Relaxed surfaces of Ta4GaSi (I422)

Miller indices refer to the conventional cell with roughly a = 6.2 Å, c = 5.1 Å. A slab's termination, or an adsorbate's site, needn't be the most stable one. Unless it was free, the lattice is the bulk crystal's, which may come from another functional.

A (112) slab (5 Ga, 5 Si and 20 Ta atoms), relaxed in r2SCAN:
30
Lattice="5.0795 0 0 0 8.7956 0 0 0 25.1125" pbc="T T F"
Ga 2.691 8.74 7.826
Ta 1.259 2.251 7.918
Si 2.639 4.446 7.969
Ta 0.142 5.116 8.291
Ta 0.159 7.905 8.418
Ta 3.806 2.218 8.888
Ta 2.517 6.597 9.495
Si 3.759 0.003 10.347
Ta 1.254 0.752 10.274
Ta 1.29 3.651 10.345
Ga 3.802 4.429 10.372
Ta 0.094 6.616 11.053
Ta 3.755 2.211 11.849
Ga 0.008 0.023 12.556
Si 0.008 4.406 12.556
Ta 2.548 5.237 12.556
Ta 2.548 8.001 12.556
Ta 1.341 2.211 13.264
Ta 5.002 6.616 14.059
Ga 1.294 4.429 14.74
Si 1.337 0.003 14.765
Ta 3.842 0.752 14.839
Ta 3.806 3.651 14.767
Ta 2.579 6.597 15.618
Ta 1.289 2.218 16.225
Ta 4.937 7.905 16.694
Ta 4.954 5.116 16.821
Si 2.456 4.446 17.143
Ta 3.836 2.251 17.195
Ga 2.404 8.74 17.287

A (101) slab (4 Ga, 4 Si and 16 Ta atoms), relaxed in r2SCAN with the first 10 atoms held:
24
Lattice="5.0795 0 0 -1.2719 4.9177 0 0 0 29.3833" pbc="T T F"
Ga 3.816 0.979 11.74
Ta 2.496 3.26 12.093
Ta 0.056 2.63 13.354
Si -1.264 4.911 13.708
Ta 2.548 0.7 14.061
Ta 2.548 3.22 15.322
Ga 0.008 3.927 15.676
Ta -0.04 1.291 16.029
Ta 2.6 0.66 17.29
Si 1.28 2.942 17.644
Ga 1.362 2.965 7.525
Ta 3.947 2.01 7.692
Ta 1.212 0.309 8.298
Ta 2.568 4.609 9.4
Si 2.499 1.994 9.793
Ta -0.011 2.662 10.064
Ta 1.283 0.26 11.378
Ta 3.824 3.657 18
Ta -0.004 1.244 19.276
Ga 2.565 1.971 19.591
Ta 1.198 4.251 20.026
Ta 3.881 3.639 21.153
Ta 1.152 1.593 21.703
Si 3.757 0.966 21.762

A (211) slab (5 Ga, 5 Si and 20 Ta atoms), relaxed in r2SCAN with the first 10 atoms held:
30
Lattice="5.0795 0 0 -1.2638 7.9326 0 0 0 25.8803" pbc="T T F"
Ta 1.224 6.734 10.891
Si 0 2.438 11.11
Ga 3.808 0.607 12.33
Ta 1.32 4.244 12.549
Ta 3.812 6.27 12.893
Ta 1.268 1.045 12.988
Ta 3.759 3.071 13.331
Si 1.272 6.708 13.55
Ga 0 4.876 14.77
Ta 3.856 0.581 14.989
Ga 0.027 0.074 7.211
Ta 2.656 3.521 7.889
Ta -0.04 5.687 8.159
Ta 2.451 0.467 8.269
Si 2.518 6.123 8.385
Ta 0 2.409 8.49
Ga 1.241 4.297 9.923
Ta -1.242 7.859 10.032
Ta 2.517 2.03 10.462
Ta 3.763 4.786 10.523
Ta 1.337 2.533 15.37
Ta 2.564 5.298 15.411
Ta -0.022 7.394 15.789
Si 3.84 3.012 15.949
Ta -0.016 4.897 17.406
Ga 2.585 1.187 17.584
Ta 0.048 1.634 17.673
Ta 2.596 6.788 17.66
Ta 2.447 3.82 17.934
Si -0.064 7.229 18.477

A (110) slab (4 Ga, 4 Si and 16 Ta atoms), relaxed in r2SCAN with the first 12 atoms held:
24
Lattice="5.0795 0 0 -2.5357 4.4013 0 0 0 31.0825" pbc="T T F"
Ta -1.268 2.201 11.848
Ga 0 0 12.638
Si 1.272 2.201 12.638
Ta 2.54 0 13.428
Ta -0.048 1.496 14.837
Ta 2.592 2.906 14.837
Ta 2.54 0 16.246
Si 0 0 17.036
Ga 1.272 2.201 17.036
Ta -1.268 2.201 17.826
Ta 1.32 0.705 19.235
Ta 1.224 3.696 19.235
Ta 2.54 0 7.843
Ga 1.272 2.201 7.989
Si 0 0 8.19
Ta -1.268 2.201 9.109
Ta 1.32 0.728 10.394
Ta 1.224 3.673 10.394
Ta -1.268 2.201 20.664
Ga 0 0 21.408
Si 1.272 2.201 21.416
Ta 2.54 0 22.41
Ta -0.041 1.527 23.504
Ta 2.585 2.874 23.504

A (111) slab (14 Ga, 14 Si and 56 Ta atoms), relaxed in r2SCAN:
84
Lattice="8.7956 0 0 0 13.4437 0 0 0 26.5408" pbc="T T F"
Ta 0.933 10.27 7.695
Ta 3.486 10.272 7.69
Ga 0.044 7.687 7.947
Ga 4.437 0.88 8.01
Si 4.361 7.729 8.123
Si 0.039 0.858 8.176
Ta 2.195 12.874 8.198
Ta 6.55 6.403 8.474
Ta 6.601 9.185 8.614
Ta 2.231 2.303 8.714
Ta 8.109 12.004 9.116
Ta 3.697 5.399 9.165
Ta 5.102 11.996 9.162
Ta 0.869 5.465 9.261
Ga 8.657 2.978 9.572
Ta 2.19 8.078 9.563
Ta 6.601 1.23 9.683
Si 4.495 2.901 9.748
Si 0.013 9.56 9.963
Ga 4.377 9.564 10.011
Ta 6.57 4.395 10.318
Ta 2.202 11.093 10.265
Ta 3.621 0.541 10.703
Ta 0.799 0.564 10.747
Ta 8.036 7.189 10.717
Ta 5.157 7.191 10.783
Ta 2.15 3.271 11.315
Ta 6.598 10.053 11.38
Si 0.01 4.785 11.634
Si 4.386 11.534 11.641
Ga 8.794 11.553 11.609
Ga 4.329 4.771 11.663
Ta 2.184 6.317 11.813
Ta 6.588 13.032 11.81
Ta 8 2.415 12.332
Ta 5.199 2.408 12.422
Ta 0.791 9.132 12.445
Ta 3.578 9.112 12.477
Ta 6.582 5.245 13.059
Ta 2.18 11.99 13.089
Si 8.777 0.041 13.246
Ga 4.387 0.025 13.259
Si 4.379 6.705 13.295
Ga 8.785 6.721 13.282
Ta 2.185 1.501 13.482
Ta 6.577 8.2 13.452
Ta 0.801 4.338 14.119
Ta 5.189 11.058 14.096
Ta 7.975 11.078 14.064
Ta 3.602 4.332 14.209
Ta 6.582 0.43 14.728
Ta 2.191 7.158 14.731
Si 4.408 1.961 14.907
Ga 8.727 1.976 14.878
Ga 4.396 8.637 14.931
Si 8.783 8.656 14.899
Ta 6.548 3.476 15.226
Ta 2.2 10.137 15.16
Ta 5.197 6.183 15.793
Ta 8.019 6.206 15.838
Ta 0.76 12.999 15.758
Ta 3.638 13.001 15.824
Ta 2.172 2.351 16.223
Ta 6.6 9.097 16.276
Ga 8.775 10.626 16.53
Si 4.411 10.629 16.578
Si 0.097 3.845 16.792
Ta 2.203 5.516 16.858
Ga 4.259 3.769 16.969
Ta 6.588 12.112 16.978
Ta 5.267 1.281 17.28
Ta 8.095 1.347 17.376
Ta 0.704 8.194 17.378
Ta 3.711 8.186 17.425
Ta 6.629 4.443 17.826
Ta 2.203 11.005 17.927
Ta 2.152 0.343 18.067
Ta 6.593 7.316 18.343
Si 4.437 5.888 18.365
Si 8.759 12.461 18.418
Ga 0.039 5.867 18.531
Ga 4.442 12.503 18.594
Ta 5.331 9.92 18.846
Ta 7.884 9.918 18.851

A (332) slab (9 Ga, 9 Si and 36 Ta atoms), relaxed in r2SCAN:
54
Lattice="8.7956 0 0 0 8.8026 0 0 0 25.1581" pbc="T T F"
Ga 4.357 2.34 7.235
Si 8.76 2.331 7.431
Ta 6.569 0.813 7.68
Ta 6.601 3.722 7.703
Ta 5.312 6.446 7.665
Ta 7.839 6.421 7.702
Ga 0.152 8.787 8.416
Si 4.28 8.796 8.556
Ta 2.202 1.663 8.845
Ta 0.703 4.393 8.8
Ta 3.677 4.403 8.817
Ta 2.205 7.16 8.825
Ta 5.172 2.144 9.946
Ta 8.004 2.139 10.017
Ta 6.637 8.17 10.039
Ta 6.605 5.082 10.066
Ga 4.439 6.64 10.09
Si 8.791 6.624 10.079
Ta 0.788 0.018 11.219
Ta 2.209 2.888 11.24
Ta 3.6 0.014 11.285
Si 4.407 4.377 11.339
Ga 0.018 4.379 11.356
Ta 2.222 5.885 11.375
Ta 6.604 0.685 12.484
Si 0.002 2.193 12.579
Ga 4.42 2.193 12.579
Ta 5.218 6.594 12.579
Ta 7.987 6.594 12.579
Ta 6.604 3.7 12.674
Ga 0.018 0.006 13.802
Si 4.407 0.008 13.819
Ta 2.222 7.302 13.783
Ta 2.209 1.497 13.918
Ta 0.788 4.367 13.939
Ta 3.6 4.371 13.874
Ta 8.004 2.246 15.141
Ta 6.637 5.018 15.119
Ga 4.439 6.548 15.068
Si 8.791 6.563 15.079
Ta 6.605 8.105 15.092
Ta 5.172 2.241 15.212
Ta 2.202 2.722 16.313
Ta 2.205 6.028 16.333
Ta 3.677 8.785 16.341
Ta 0.703 8.795 16.358
Si 4.28 4.391 16.602
Ga 0.152 4.401 16.742
Ta 6.601 0.663 17.455
Ta 6.569 3.572 17.478
Ta 5.312 6.741 17.493
Ta 7.839 6.767 17.456
Si 8.76 2.054 17.727
Ga 4.357 2.045 17.923

A (312) slab (7 Ga, 7 Si and 28 Ta atoms), relaxed in r2SCAN with the first 16 atoms held:
42
Lattice="5.0795 0 0 0.0081 12.4438 0 0 0 25.7884" pbc="T T F"
Ta 5.084 9.889 11.12
Ta 2.496 11.943 11.059
Ta 1.32 5.161 11.618
Ta 3.812 7.215 11.558
Ga 3.808 1.552 12.116
Si 1.272 7.774 12.116
Ta 3.759 4.164 12.615
Ta 1.268 2.11 12.675
Ta 5.084 11.88 13.113
Ta 2.592 9.827 13.174
Ga 5.08 6.217 13.672
Si 2.544 12.439 13.672
Ta 2.54 6.775 14.231
Ta 5.031 8.829 14.17
Ta 3.856 2.048 14.729
Ta 1.268 4.102 14.668
Ga 5.048 12.399 7.209
Ta 2.406 0.484 8.241
Ta 4.807 2.413 8.168
Ta 1.249 10.363 8.594
Ga 1.306 4.657 8.695
Ta 3.951 8.135 8.765
Si 3.812 10.795 8.797
Ta 3.859 5.275 9.597
Ta 1.288 7.196 9.578
Ta 5.072 0.429 10.015
Ta 2.539 2.554 9.976
Si 0.018 3.128 10.579
Ga 2.55 9.347 10.596
Si 3.797 4.639 15.188
Ga 1.266 10.868 15.201
Ta 1.267 1.122 15.733
Ta 3.811 11.428 15.847
Ta 5.05 6.789 16.247
Ta 2.521 8.709 16.226
Si 5.074 9.315 16.945
Ga 2.562 3.219 17.047
Ta 2.438 5.885 16.978
Ta 0.03 3.641 17.154
Ta 3.864 1.008 17.593
Ta 1.356 11.583 17.659
Si 1.19 1.552 18.405

A (321) slab (14 Ga, 14 Si and 56 Ta atoms), relaxed in r2SCAN with the first 30 atoms held:
84
Lattice="5.0795 0 0 -2.5196 23.6992 0 0 0 26.3344" pbc="T T F"
Si 0 1.632 11.534
Ta 3.812 3.969 11.451
Si 1.28 13.482 11.534
Ta 0.012 15.819 11.451
Ta 3.864 7.19 11.68
Ta 0.064 19.039 11.68
Ta 1.224 5.881 12.204
Ta 2.504 17.73 12.204
Ta 1.276 9.102 12.433
Ga 0.008 11.438 12.35
Ta 2.556 20.951 12.433
Ga 1.288 23.288 12.35
Ta 2.548 11.732 13.084
Ta -1.252 23.581 13.084
Si 3.816 9.395 13.167
Si 0.016 21.244 13.167
Ta 1.32 3.103 13.314
Ta 2.6 14.952 13.314
Ta 3.759 1.794 13.837
Ta -0.04 13.643 13.837
Ga 2.544 7.351 13.984
Ga -1.256 19.201 13.984
Ta 3.812 5.015 14.067
Ta 0.012 16.864 14.067
Ta 0.004 7.645 14.718
Ta 1.284 19.494 14.718
Si 1.272 5.308 14.801
Si 2.552 17.157 14.801
Ta 0.056 10.866 14.947
Ta 1.336 22.715 14.947
Ga 0.133 0.304 7.211
Ta -1.225 21.693 7.93
Ta 2.46 9.925 7.977
Si -0.053 9.859 8.176
Si 1.33 21.723 8.151
Ta 2.591 0.405 8.321
Ta -1.166 12.27 8.385
Ta 2.605 3.387 8.582
Ta -1.078 15.179 8.617
Ga 3.818 7.709 8.827
Ga 0.041 19.516 8.822
Ta -0.011 2.242 9.004
Ta 1.331 13.964 8.956
Ta -0.031 5.352 9.335
Ta 1.251 17.207 9.357
Si 2.516 5.755 9.751
Ta 1.261 8.112 9.821
Si -1.276 17.592 9.773
Ta 2.549 19.95 9.837
Ta 1.31 11.332 9.966
Ta -2.443 23.17 9.986
Ta 3.737 9.93 10.547
Ta -0.002 21.767 10.501
Ta 2.523 1.365 10.828
Ga 1.289 3.694 10.79
Ga 2.564 15.516 10.767
Ta -1.262 13.201 10.86
Ta 2.509 9.607 15.495
Ta -1.265 21.465 15.522
Ga 0.053 3.231 15.579
Ga 1.287 15.104 15.601
Ta 1.319 0.844 15.688
Ta 2.554 12.723 15.681
Ta 2.61 3.523 16.27
Si 3.812 1.177 16.365
Si -0.041 13.064 16.362
Ta -1.261 15.486 16.514
Ta -1.269 18.701 16.593
Ta 2.474 6.816 16.672
Ta -0.121 5.477 16.994
Ta 1.194 17.351 16.979
Ta 0.004 8.619 17.216
Ta 1.31 20.484 17.223
Ga 3.843 10.954 17.55
Ga 0.062 22.836 17.667
Ta 1.299 11.409 17.789
Ta 2.6 23.198 17.77
Ta 0.032 2.636 18.101
Si 2.431 8.959 18.107
Ta 1.335 14.38 18.087
Si -1.337 20.77 18.116
Ta 2.491 1.78 18.495
Ta -1.332 13.444 18.537
Ga 2.018 4.57 18.651
